Relaxed surfaces of SnSe2 (Pa-3)

Miller indices refer to the conventional cell with roughly a = 7.0 Å. A slab's termination, or an adsorbate's site, needn't be the most stable one. Unless it was free, the lattice is the bulk crystal's, which may come from another functional.

A (111) slab (24 Se and 12 Sn atoms), relaxed in r2SCAN+rVV10 with the first 12 atoms held:
36
Lattice="9.9515 0 0 4.9757 8.6182 0 0 0 27.3058" pbc="T T F"
Se 0 0 12.04
Se 8.438 3.746 12.836
Se 12.439 5.434 12.836
Se 8.977 8.056 12.836
Se 5.95 0.563 13.632
Se 2.488 3.184 13.632
Se 6.489 4.872 13.632
Se 0 0 14.428
Sn 4.976 2.873 15.265
Sn 9.951 2.873 15.265
Sn 7.464 7.182 15.265
Sn 12.439 7.182 15.265
Sn 0 0 7.661
Se 9.03 2.243 8.953
Se 13.445 6.699 8.953
Se 7.379 8.295 8.953
Se 10.991 3.376 9.625
Se 7.38 6.03 9.625
Se 11.484 7.83 9.625
Se 4.976 2.873 10.474
Sn 9.951 5.746 11.107
Sn 2.58 1.547 11.201
Sn 7.321 1.461 11.201
Sn 5.026 5.61 11.201
Se 9.951 5.746 15.78
Se 3.333 1.071 16.895
Se 7.358 2.351 16.895
Se 4.237 5.197 16.895
Se 6.996 0.171 17.806
Se 1.626 2.474 17.806
Se 6.305 5.973 17.806
Se 9.951 5.746 18.127
Sn 4.65 0.27 19.178
Sn 7.392 3.892 19.178
Sn 2.885 4.456 19.178
Se 4.976 2.873 19.96

A (111) slab (48 Se and 24 Sn atoms), relaxed in r2SCAN+rVV10 with the first 30 atoms held:
72
Lattice="9.9515 0 0 0 17.2365 0 0 0 26.468" pbc="T T F"
Se 0.975 3.435 11.203
Se 7.464 6.057 11.203
Se 1.513 7.745 11.203
Se 5.95 12.054 11.203
Se 2.488 14.675 11.203
Se 6.489 16.363 11.203
Se 8.977 2.31 11.998
Se 3.462 6.619 11.998
Se 7.464 8.307 11.998
Se 4.001 10.928 11.998
Se 8.438 15.237 11.998
Se 2.488 16.925 11.998
Se 4.976 2.873 12.794
Se 0 11.491 12.794
Sn 0 0 13.632
Sn 4.976 0 13.632
Sn 2.488 4.309 13.632
Sn 7.464 4.309 13.632
Sn 0 8.618 13.632
Sn 4.976 8.618 13.632
Sn 2.488 12.927 13.632
Sn 7.464 12.927 13.632
Se 0 5.745 14.47
Se 4.976 14.364 14.47
Se 7.464 0.311 15.265
Se 1.513 1.999 15.265
Se 5.95 6.308 15.265
Se 2.488 8.929 15.265
Se 6.489 10.617 15.265
Se 0.975 14.926 15.265
Se 6.406 4.717 7.454
Se 2.418 3.072 7.554
Se 7.446 11.782 7.555
Se 8.475 3.933 8.138
Se 2.467 5.276 8.242
Se 7.238 13.978 8.266
Se 9.189 8.261 8.355
Se 3.198 12.661 8.437
Se 4.38 16.863 8.611
Se 0.13 0.087 8.882
Se 5.143 8.676 8.897
Sn 7.779 1.499 9.519
Sn 4.991 5.732 9.542
Sn 9.823 5.991 9.548
Sn 7.454 9.884 9.528
Sn 2.928 10.212 9.46
Sn 4.788 14.384 9.528
Sn 2.487 1.263 9.598
Sn 9.799 14.553 9.588
Se 4.897 2.947 10.441
Se 9.564 11.52 10.474
Se 4.601 4.405 15.953
Se 9.003 13.795 16.041
Se 8.291 2.798 16.128
Se 2.833 11.173 16.105
Se 3.363 0.871 16.315
Se 9.355 5.245 16.691
Se 4.823 14.109 16.776
Se 9.119 9.731 16.868
Sn 2.514 7.291 17.436
Sn 5.262 11.147 17.544
Sn 2.234 15.907 17.594
Sn 7.384 16.179 17.596
Sn 6.185 3.186 17.716
Sn 7.023 7.244 17.694
Sn 0.587 2.432 17.817
Sn 0.667 11.701 17.789
Se 4.648 8.484 18.442
Se 9.873 17.169 18.401
Se 0.729 9.008 18.611
Se 5.707 0.928 18.665
Se 6.843 5.044 19.248

A (201) slab (32 Se and 16 Sn atoms), relaxed in r2SCAN+rVV10 with the first 16 atoms held:
48
Lattice="7.0368 0 0 0 15.7347 0 0 0 26.5922" pbc="T T F"
Se 6.348 14.81 11.244
Se 0.689 10.706 11.585
Se 4.207 8.176 11.86
Se 2.829 4.071 12.201
Sn 0 3.147 12.509
Sn 3.518 11.014 12.509
Se 4.207 2.222 12.818
Se 2.829 13.853 13.158
Se 6.348 11.322 13.434
Se 0.689 7.218 13.775
Sn 3.518 6.294 14.083
Sn 0 14.161 14.083
Se 6.348 5.369 14.391
Se 0.689 1.265 14.732
Se 4.207 14.469 15.007
Se 2.829 10.365 15.348
Se 6.916 14.427 7.505
Se 0.498 10.599 7.763
Sn 6.69 1.546 7.957
Sn 3.651 9.878 8.114
Se 6.245 8.726 8.293
Se 2.059 13.81 8.444
Se 4.085 1.878 8.686
Se 0.612 4.21 8.783
Sn 3.489 4.468 9.463
Sn 6.832 12.568 9.498
Se 4.168 11.868 9.846
Se 2.86 7.917 9.918
Se 0.537 0.977 10.526
Se 6.335 5.089 10.526
Sn 3.262 15.618 10.459
Sn 7.008 7.973 10.938
Sn 3.489 1.468 15.654
Se 2.817 4.351 16.066
Se 4.055 8.464 16.066
Sn 6.781 9.557 16.133
Se 6.378 1.524 16.674
Se 0.65 13.308 16.746
Sn 7.008 4.973 17.129
Sn 3.313 12.608 17.094
Se 4.13 5.231 17.809
Se 0.566 7.563 17.906
Se 5.578 11.366 18.149
Se 2.727 0.715 18.299
Sn 0.132 15.298 18.478
Sn 3.172 7.895 18.635
Se 4.017 14.576 18.83
Se 3.397 10.749 19.087

A (210) slab (32 Se and 16 Sn atoms), relaxed in r2SCAN+rVV10 with the first 22 atoms held:
48
Lattice="7.0368 0 0 0 15.7347 0 0 0 26.8678" pbc="T T F"
Se 4.207 7.559 11.211
Se 6.348 15.427 11.211
Se 6.348 3.796 11.552
Se 4.207 11.663 11.552
Sn 3.518 4.72 11.86
Sn 0 12.588 11.86
Se 0.689 5.645 12.169
Se 2.829 13.512 12.169
Se 2.829 1.882 12.509
Se 0.689 9.749 12.509
Sn 0 1.573 13.434
Sn 3.518 9.441 13.434
Se 4.207 1.265 14.358
Se 6.348 9.133 14.358
Se 4.207 5.369 14.699
Se 6.348 13.237 14.699
Sn 0 6.294 15.007
Sn 3.518 14.161 15.007
Se 2.829 7.218 15.316
Se 0.689 15.086 15.316
Se 0.689 3.455 15.656
Se 2.829 11.322 15.656
Sn 6.819 14.012 7.46
Se 6.509 6.051 8.201
Se 4.292 13.882 8.212
Se 6.355 10.159 8.538
Se 4.201 2.348 8.65
Sn 6.955 3.563 8.774
Sn 3.742 11.123 8.811
Se 0.69 11.988 9.133
Se 2.78 4.111 9.236
Se 0.641 0.113 9.304
Se 2.798 8.322 9.509
Sn 3.618 0.008 10.191
Sn 0.053 7.685 10.159
Sn 3.572 3.329 16.709
Sn 0.1 11.006 16.676
Se 6.316 2.692 17.359
Se 6.299 6.903 17.632
Se 4.16 10.901 17.563
Se 4.208 14.761 17.735
Sn 3.437 7.451 18.094
Sn 0.224 15.626 18.057
Se 0.682 8.666 18.217
Se 2.837 0.855 18.329
Se 2.991 4.963 18.667
Se 0.774 12.867 18.656
Sn 3.301 12.737 19.407

A (100) slab (16 Se and 8 Sn atoms), relaxed in r2SCAN+rVV10 with the first 12 atoms held:
24
Lattice="7.0368 0 0 0 7.0368 0 0 0 26.2133" pbc="T T F"
Se 2.829 0.689 10.658
Se 0.689 4.207 10.658
Sn 0 0 11.347
Sn 3.518 3.518 11.347
Se 6.348 2.829 12.037
Se 4.207 6.348 12.037
Se 2.829 2.829 14.177
Se 0.689 6.348 14.177
Sn 3.518 0 14.866
Sn 0 3.518 14.866
Se 6.348 0.689 15.555
Se 4.207 4.207 15.555
Se 2.862 3.039 7.466
Se 0.656 6.558 7.466
Sn 3.442 0.219 7.937
Sn 0.076 3.737 7.937
Se 6.287 0.894 8.787
Se 4.268 4.412 8.787
Se 2.769 0.894 17.427
Se 0.75 4.412 17.427
Sn 6.961 0.219 18.276
Sn 3.594 3.737 18.276
Se 6.38 3.039 18.747
Se 4.175 6.558 18.747

A (302) slab (48 Se and 24 Sn atoms), relaxed in r2SCAN+rVV10 with the first 24 atoms held:
72
Lattice="7.0368 0 0 0 25.3714 0 0 0 25.2052" pbc="T T F"
Sn 0 6.831 11.043
Sn 3.518 19.516 11.043
Se 2.829 2.907 11.828
Se 0.689 15.593 11.828
Sn 0 1.952 12.019
Se 4.207 7.022 11.999
Se 0.689 9.567 12.039
Sn 3.518 14.637 12.019
Se 6.348 19.708 11.999
Se 2.829 22.253 12.039
Se 4.207 0.996 12.21
Se 6.348 13.682 12.21
Sn 3.518 9.758 12.995
Sn 0 22.444 12.995
Se 0.689 5.835 13.78
Se 2.829 18.52 13.78
Sn 3.518 4.879 13.971
Se 6.348 9.949 13.951
Se 2.829 12.495 13.991
Sn 0 17.565 13.971
Se 4.207 22.635 13.951
Se 0.689 25.18 13.991
Se 6.348 3.924 14.162
Se 4.207 16.609 14.162
Sn 6.599 0.964 7.487
Sn 3.956 13.65 7.487
Se 0.69 9.806 7.984
Se 2.828 22.492 7.984
Sn 3.616 8.786 8.099
Sn 6.939 21.472 8.099
Se 4.034 1.152 8.178
Se 6.521 13.838 8.178
Se 0.343 3.419 8.264
Se 3.175 16.105 8.264
Se 6.338 7.978 8.504
Se 4.217 20.663 8.504
Sn 3.46 3.618 9.146
Sn 0.058 16.303 9.146
Se 2.984 12.596 9.861
Se 0.534 25.281 9.861
Se 2.913 6.915 10.003
Se 4.347 10.63 9.978
Sn 0.043 11.683 9.95
Se 0.606 19.601 10.003
Se 6.208 23.316 9.978
Sn 3.475 24.369 9.95
Se 6.097 3.999 10.161
Se 4.458 16.684 10.161
Sn 6.954 12.508 14.979
Sn 3.602 25.194 14.979
Se 2.704 8.669 15.368
Se 0.815 21.355 15.368
Se 3.024 2.884 15.917
Se 0.495 15.57 15.917
Se 4.15 12.408 15.961
Se 6.405 25.094 15.961
Sn 6.684 7.488 16.052
Sn 3.871 20.174 16.052
Se 3.987 6.469 16.35
Se 6.568 19.154 16.35
Sn 0.01 3.379 16.888
Sn 3.509 16.064 16.888
Se 4.35 4.166 17.412
Se 6.206 16.851 17.412
Sn 3.253 10.248 17.458
Se 0.58 11.372 17.46
Sn 0.265 22.933 17.458
Se 2.939 24.058 17.46
Se 0.641 5.736 17.724
Se 2.878 18.422 17.724
Se 6.358 9.463 17.955
Se 4.197 22.149 17.955

A (211) slab (64 Se and 32 Sn atoms), relaxed in r2SCAN+rVV10 with the first 40 atoms held:
96
Lattice="9.9515 0 0 0 24.3761 0 0 0 25.771" pbc="T T F"
Se 3.462 5.696 10.886
Se 3.462 17.884 10.886
Se 4.976 1.633 11.138
Se 4.976 13.822 11.138
Sn 2.488 0 11.449
Sn 7.464 0 11.449
Se 7.464 4.9 11.449
Se 7.464 7.288 11.449
Sn 2.488 12.188 11.449
Sn 7.464 12.188 11.449
Se 7.464 17.089 11.449
Se 7.464 19.476 11.449
Se 0 10.555 11.76
Se 0 22.743 11.76
Se 1.513 6.492 12.012
Se 1.513 18.68 12.012
Se 4.001 9.759 12.323
Se 4.001 21.947 12.323
Sn 0 4.063 12.885
Sn 4.976 4.063 12.885
Sn 0 16.251 12.885
Sn 4.976 16.251 12.885
Se 5.95 10.555 13.448
Se 5.95 22.743 13.448
Se 8.438 1.633 13.759
Se 8.438 13.822 13.759
Se 0 9.759 14.011
Se 0 21.947 14.011
Se 2.488 0.838 14.322
Se 2.488 3.225 14.322
Sn 2.488 8.125 14.322
Sn 7.464 8.125 14.322
Se 2.488 13.026 14.322
Se 2.488 15.413 14.322
Sn 2.488 20.313 14.322
Sn 7.464 20.313 14.322
Se 4.976 6.492 14.633
Se 4.976 18.68 14.633
Se 6.489 2.429 14.885
Se 6.489 14.617 14.885
Sn 5.047 0.103 7.422
Sn 0.589 0.11 7.502
Se 1.194 18.448 7.82
Se 8.791 22.384 7.932
Se 5.244 17.999 8.022
Se 5.711 6.39 8.072
Se 2.273 20.575 8.171
Se 8.574 9.73 8.28
Se 0.076 5.974 8.393
Sn 3.015 16.514 8.472
Sn 2.339 4.471 8.621
Sn 7.575 4.6 8.617
Sn 7.409 16.274 8.786
Se 2.878 23.561 8.751
Se 5.189 2.359 8.911
Se 2.527 8.979 8.88
Se 2.475 11.292 8.861
Se 5.593 14.251 8.893
Se 6.718 22.892 9.02
Se 6.591 10.419 9.23
Se 9.389 1.591 9.494
Sn 4.732 20.126 9.64
Se 8.934 13.931 9.743
Sn 0.09 20.259 9.859
Sn 5.151 8.133 9.952
Sn 0.031 8.154 9.989
Se 1.346 2.598 10.476
Se 1.015 14.614 10.741
Se 8.937 5.699 15.03
Se 8.606 17.715 15.295
Sn 4.8 12.18 15.819
Sn 9.92 12.159 15.782
Sn 9.861 0.054 15.912
Se 1.018 6.382 16.028
Sn 5.219 0.188 16.131
Se 0.562 18.723 16.277
Se 3.361 9.894 16.541
Se 3.234 21.797 16.751
Se 4.358 6.063 16.878
Se 7.476 9.021 16.91
Se 7.425 11.334 16.891
Se 4.762 17.954 16.86
Sn 2.542 4.039 16.985
Se 7.074 21.128 17.02
Sn 2.377 15.713 17.154
Sn 7.612 15.842 17.15
Sn 6.936 3.8 17.299
Se 9.876 14.34 17.378
Se 1.377 10.583 17.491
Se 7.678 24.114 17.6
Se 4.707 2.314 17.749
Se 4.24 13.923 17.699
Se 1.161 22.306 17.839
Se 8.757 1.865 17.951
Sn 4.905 20.21 18.349
Sn 9.363 20.203 18.269

A (110) slab (24 Se and 12 Sn atoms), relaxed in r2SCAN+rVV10 with the first 16 atoms held:
36
Lattice="7.0368 0 0 0 9.9515 0 0 0 29.2072" pbc="T T F"
Sn 3.518 2.488 12.116
Se 6.348 6.489 12.116
Sn 3.518 7.464 12.116
Se 0.689 8.438 12.116
Se 6.348 2.488 13.09
Se 2.829 4.976 13.629
Sn 0 0 14.604
Se 2.829 0.975 14.604
Sn 0 4.976 14.604
Se 4.207 8.977 14.604
Se 4.207 4.976 15.578
Se 0.689 7.464 16.117
Se 6.348 1.513 17.091
Sn 3.518 2.488 17.091
Se 0.689 3.462 17.091
Sn 3.518 7.464 17.091
Sn 3.476 7.397 7.851
Se 5.897 2.018 8.054
Se 6.12 7.628 8.349
Se 2.735 9.842 8.919
Se 4.572 3.465 9.376
Sn 6.896 5.165 9.58
Sn 6.807 0.02 9.663
Se 2.789 5.968 10.009
Se 4.139 9.914 10.812
Se 0.759 2.48 11.239
Se 6.282 7.566 17.96
Se 2.745 9.921 18.465
Se 2.861 5.768 19.343
Se 4.219 3.83 19.574
Sn 0.108 9.95 19.614
Sn 6.944 4.519 19.685
Se 4.2 9.641 20.302
Se 0.296 2.231 20.92
Se 0.683 8.132 21.437
Sn 3.172 7.446 21.611

A (221) slab (40 Se and 20 Sn atoms), relaxed in r2SCAN+rVV10 with the first 20 atoms held:
60
Lattice="9.9515 0 0 4.9757 14.9272 0 0 0 26.008" pbc="T T F"
Se 6.489 13.089 10.888
Se 12.439 11.465 11.347
Se 4.001 7.643 11.601
Sn 2.488 0.829 11.831
Sn 7.464 0.829 11.831
Se 5.95 8.943 12.061
Se 7.464 5.121 12.315
Se 3.462 3.497 12.774
Se 9.951 8.618 12.98
Sn 4.976 11.61 13.004
Sn 9.951 11.61 13.004
Se 9.951 14.602 13.028
Se 11.465 4.796 13.234
Se 7.464 3.172 13.693
Se 13.953 14.278 13.947
Sn 2.488 7.464 14.177
Sn 7.464 7.464 14.177
Se 0.975 0.65 14.406
Se 7.464 11.755 14.66
Se 3.462 10.131 15.12
Sn 2.577 2.822 7.675
Se 10.649 10.301 7.708
Se 2.416 6.804 7.761
Sn 10.206 12.719 8.274
Se 8.38 5.328 8.353
Se 4.795 10.12 8.437
Se 10.297 1.631 8.547
Sn 5.075 12.736 8.45
Se 6.359 6.448 8.711
Se 2.465 5.057 9.327
Se 4.042 1.321 9.427
Sn 12.335 9.042 9.408
Sn 7.161 9.047 9.453
Se 6.091 2.481 9.726
Se 12.614 13.271 9.833
Se 8.57 11.856 10.526
Sn 5.072 4.978 10.717
Sn 9.795 5.136 10.661
Se 9.797 7.959 10.73
Se 10.022 2.136 10.835
Se 5.079 6.167 15.225
Se 4.85 0.297 15.281
Sn 4.935 3.216 15.285
Sn 10.113 3.212 15.372
Se 9.072 5.88 16.08
Se 7.185 9.85 16.076
Sn 7.474 14.049 16.417
Se 10.707 7.529 16.573
Se 10.773 11.592 16.55
Sn 12.918 14.221 16.669
Se 2.49 3.26 16.932
Sn 4.726 10.303 17.412
Se 5.439 6.759 17.479
Se 8.865 1.83 17.582
Se 6.771 3.035 17.636
Se 5.209 13.01 17.584
Sn 9.343 9.793 17.879
Se 9.235 12.703 18.04
Se 2.213 1.251 18.08
Sn 7.616 5.483 18.408

A (511) slab (64 Se and 32 Sn atoms), relaxed in r2SCAN+rVV10 with the first 50 atoms held:
96
Lattice="9.9515 0 0 4.9757 25.8547 0 0 0 28.8832" pbc="T T F"
Se 2.488 12.137 11.998
Se 9.951 19.902 12.026
Se 3.462 6.037 12.292
Sn 4.976 8.618 12.278
Sn 9.951 8.618 12.278
Se 6.489 11.2 12.264
Se 4.001 18.964 12.292
Sn 7.464 21.546 12.278
Sn 12.439 21.546 12.278
Se 10.926 24.127 12.264
Se 4.976 23.189 12.529
Se 7.464 5.099 12.557
Se 7.464 7.35 13.353
Se 4.976 15.114 13.381
Se 8.438 1.249 13.646
Sn 4.976 3.83 13.632
Sn 9.951 3.83 13.632
Se 1.513 6.412 13.618
Se 8.977 14.176 13.646
Sn 7.464 16.758 13.632
Sn 12.439 16.758 13.632
Se 5.95 19.339 13.618
Se 2.488 0.311 13.911
Se 9.951 18.401 13.883
Se 2.488 2.562 14.707
Se 9.951 10.326 14.735
Se 6.489 1.624 14.972
Se 4.001 9.388 15
Sn 2.488 11.97 14.986
Sn 7.464 11.97 14.986
Se 10.926 14.551 14.972
Se 8.438 22.316 15
Sn 4.976 24.897 14.986
Sn 9.951 24.897 14.986
Se 4.976 13.614 15.237
Se 12.439 21.378 15.265
Se 4.976 5.538 16.089
Se 12.439 23.628 16.061
Sn 2.488 7.182 16.34
Sn 7.464 7.182 16.34
Se 5.95 9.763 16.326
Sn 4.976 20.109 16.34
Sn 9.951 20.109 16.34
Se 6.489 22.691 16.326
Se 8.977 4.6 16.354
Se 3.462 17.528 16.354
Se 9.951 8.826 16.592
Se 7.464 16.59 16.62
Se 9.951 0.75 17.443
Se 7.464 18.841 17.415
Se 7.454 24.856 7.58
Se 3.942 0.791 8.231
Sn 5.39 22.641 8.418
Se 12.474 19.567 8.711
Sn 9.672 23.899 8.691
Se 8.904 21.058 8.83
Se 12.879 21.799 9.419
Sn 9.983 18.493 9.606
Se 6.7 20.578 9.611
Sn 4.725 18.083 9.711
Se 3.287 15.732 9.845
Se 7.447 14.796 10.116
Se 5.665 24.326 10.524
Sn 3.001 1.117 10.78
Se 7.479 17.043 10.843
Se 8.525 10.923 11.104
Sn 5.03 13.536 11.051
Sn 9.817 13.49 11.053
Se 11.269 16.204 11.074
Sn 7.377 0.378 11.158
Se 5.413 2.147 11.313
Se 8.642 24.27 11.263
Se 2.484 9.848 11.413
Sn 2.509 2.479 17.534
Se 1.051 4.99 17.497
Se 8.481 13.108 17.548
Se 8.867 25.706 17.468
Sn 7.366 2.22 17.588
Se 4.969 3.888 17.763
Sn 5.115 15.39 17.79
Sn 9.825 15.496 17.89
Se 11.699 18.302 17.977
Se 9.817 21.873 18.496
Se 5.885 0.065 18.712
Sn 12.158 23.361 18.844
Se 6.633 13.41 18.935
Se 13.949 20.833 18.91
Sn 7.429 23.385 18.897
Se 4.834 24.841 18.986
Se 5.023 16.871 20.01
Se 6.032 21.223 20.042
Sn 7.266 18.5 20.241
Se 10.057 19.394 20.187
Se 8.618 15.941 20.318
Sn 12.951 18.627 20.404
Se 10.342 17.259 21.336

A (110) slab (48 Se and 24 Sn atoms), relaxed in r2SCAN+rVV10 with the first 28 atoms held:
72
Lattice="7.0368 0 0 0 19.903 0 0 0 29.7461" pbc="T T F"
Se 4.207 4.976 12.116
Se 4.207 14.927 12.116
Se 0.689 7.464 12.655
Se 0.689 17.415 12.655
Se 6.348 1.513 13.629
Sn 3.518 2.488 13.629
Se 0.689 3.462 13.629
Sn 3.518 7.464 13.629
Se 6.348 11.465 13.629
Sn 3.518 12.439 13.629
Se 0.689 13.414 13.629
Sn 3.518 17.415 13.629
Se 6.348 7.464 14.604
Se 6.348 17.415 14.604
Se 2.829 0 15.142
Se 2.829 9.951 15.142
Sn 0 0 16.117
Se 4.207 4.001 16.117
Sn 0 4.976 16.117
Se 2.829 5.95 16.117
Sn 0 9.951 16.117
Se 4.207 13.953 16.117
Sn 0 14.927 16.117
Se 2.829 15.902 16.117
Se 4.207 0 17.091
Se 4.207 9.951 17.091
Se 0.689 2.488 17.63
Se 0.689 12.439 17.63
Se 4.261 19.842 7.316
Se 0.58 12.512 8.066
Sn 3.941 2.186 8.569
Sn 3.347 7.373 8.747
Se 0.411 8.451 8.738
Sn 3.693 17.73 8.669
Se 0.831 18.461 8.718
Sn 3.163 12.338 8.793
Se 6.076 6.549 8.9
Se 6.413 16.646 8.903
Se 6.463 2.47 9.603
Se 6.287 12.466 9.988
Se 2.783 5.141 10.209
Se 2.765 14.676 10.217
Sn 0.055 0.137 10.903
Se 3.993 8.926 10.935
Se 2.906 1.055 10.977
Sn 6.904 4.854 11.06
Sn 6.877 9.839 11.07
Se 2.584 10.871 11.093
Sn 7.027 14.97 11.139
Se 4.24 18.997 11.121
Sn 3.508 2.445 18.607
Se 0.722 18.321 18.625
Se 6.103 6.544 18.654
Sn 3.359 7.576 18.676
Sn 3.386 12.561 18.686
Se 0.475 8.489 18.811
Se 6.424 16.36 18.769
Sn 3.573 17.278 18.843
Se 6.283 2.739 19.529
Se 6.301 12.274 19.537
Se 2.768 4.949 19.758
Se 2.944 14.945 20.143
Se 2.895 0.769 20.843
Se 2.557 10.866 20.846
Sn 6.682 5.077 20.953
Se 3.93 8.964 21.008
Sn 6.866 10.042 20.999
Se 4.35 18.857 21.028
Sn 0.175 19.588 21.077
Sn 0.423 15.229 21.177
Se 4.099 4.903 21.68
Se 0.742 17.477 22.43
